Relaxed structures: In0.75Al0.1875Ga0.0625As/In0.6875Al0.1875Ga0.125As0.75Sb0.25 on In0.875Al0.125As(001)

Each layer is strained to the substrate's lattice, and an alloy is one quasirandom cell.

Bulk In0.6875Al0.1875Ga0.125As0.75Sb0.25, strained in its (001) plane (3 Al, 12 As, 2 Ga, 11 In and 4 Sb atoms), relaxed in r2SCAN+rVV10:
32
Lattice="8.5334 0 0 0 8.5334 0 0 0 12.1845" pbc="T T T"
In 4.3 4.296 0.781
Al 4.285 8.505 0.766
Ga 8.52 8.508 0.924
In 8.503 4.287 1.004
As 2.18 8.509 2.14
As 6.36 8.425 2.225
As 2.198 4.286 2.374
As 6.334 4.392 2.451
In 6.309 2.089 3.719
In 2.239 2.058 3.75
In 2.147 6.478 3.836
Ga 6.368 6.464 3.806
As 4.377 6.502 5.28
As 8.411 6.487 5.27
As 4.292 2.042 5.366
Sb 8.523 2.062 5.361
Al 4.377 8.518 6.698
In 4.289 4.29 6.772
Al 8.393 8.412 6.806
In 8.514 4.381 6.905
Sb 2.158 8.496 8.151
As 6.344 8.514 8.185
As 2.186 4.282 8.371
As 6.349 4.277 8.399
In 6.314 2.065 9.831
In 6.297 6.461 9.844
In 2.225 2.137 9.907
In 2.252 6.379 9.922
As 4.3 2.034 11.54
Sb 8.505 2.061 11.543
As 4.295 6.502 11.521
Sb 8.522 6.467 11.501

A superlattice of the two layers (8 Al, 43 As, 5 Ga, 35 In and 5 Sb atoms), relaxed in r2SCAN:
96
Lattice="8.5334 0 0 0 8.5334 0 0 0 36.026" pbc="T T T"
In 4.281 4.291 0.631
In 8.516 4.386 0.729
Al 4.284 8.512 0.695
In 8.52 8.43 0.788
As 2.27 8.504 2.15
As 2.168 4.297 2.201
As 6.362 4.287 2.225
As 6.265 8.517 2.173
In 2.2 2.123 3.713
In 6.341 2.124 3.716
In 2.222 6.412 3.746
In 6.312 6.413 3.749
As 0 6.409 5.145
As 8.527 2.129 5.169
As 4.283 2.134 5.379
As 4.266 6.402 5.399
Ga 4.279 4.276 6.719
In 8.508 4.285 6.685
Al 4.282 8.527 6.712
In 8.508 8.52 6.684
As 2.228 0.004 8.065
As 2.232 4.265 8.09
As 6.288 4.363 8.176
As 6.296 8.437 8.155
In 2.197 2.123 9.609
In 6.341 2.125 9.604
In 2.19 6.413 9.607
Al 6.338 6.413 9.603
As 0.001 2.152 11.04
As 8.43 6.385 10.951
As 4.369 6.488 11.128
As 4.271 2.049 11.22
In 8.514 8.516 12.507
In 4.284 4.288 12.627
In 8.514 4.288 12.566
Al 4.286 8.517 12.567
As 2.219 8.526 13.936
As 6.314 0.005 13.974
As 2.114 4.269 14.12
As 6.419 4.262 14.155
In 2.145 2.066 15.591
In 6.392 2.071 15.608
In 2.136 6.463 15.564
In 6.402 6.463 15.583
As 8.53 2.022 17.148
As 0.009 6.51 17.109
As 4.262 6.51 17.097
As 4.275 2.034 17.175
In 4.271 4.312 18.55
Al 4.281 8.496 18.536
Ga 8.523 8.511 18.548
In 8.53 4.286 18.561
As 2.146 8.506 19.839
As 6.394 8.425 19.915
As 2.142 4.289 20.071
As 6.393 4.395 20.094
In 2.212 2.057 21.442
In 6.34 2.101 21.392
In 2.124 6.478 21.532
Ga 6.402 6.453 21.484
As 4.384 6.493 22.943
As 4.299 2.045 23.022
As 8.411 6.486 22.986
Sb 8.519 2.065 23.077
Al 4.382 8.517 24.364
In 4.29 4.287 24.454
Al 8.39 8.413 24.51
In 8.518 4.383 24.616
Sb 2.167 8.495 25.837
As 6.337 8.513 25.874
As 2.194 4.281 26.07
As 6.344 4.275 26.093
In 6.315 2.062 27.525
In 6.299 6.461 27.537
In 2.223 2.132 27.605
In 2.25 6.381 27.621
As 4.303 2.029 29.231
Sb 8.501 2.061 29.249
As 4.3 6.504 29.213
Sb 8.518 6.46 29.209
Al 4.286 8.503 30.643
In 4.313 4.294 30.65
Ga 8.517 8.506 30.816
In 8.488 4.282 30.913
As 2.187 8.504 32.019
As 6.349 8.422 32.117
As 2.218 4.281 32.235
As 6.309 4.382 32.369
In 2.276 2.059 33.618
In 6.274 2.064 33.642
In 2.175 6.463 33.705
Ga 6.347 6.476 33.718
As 8.436 6.438 35.1
Sb 0.015 2.117 35.189
As 4.357 6.534 35.221
As 4.267 2.004 35.315
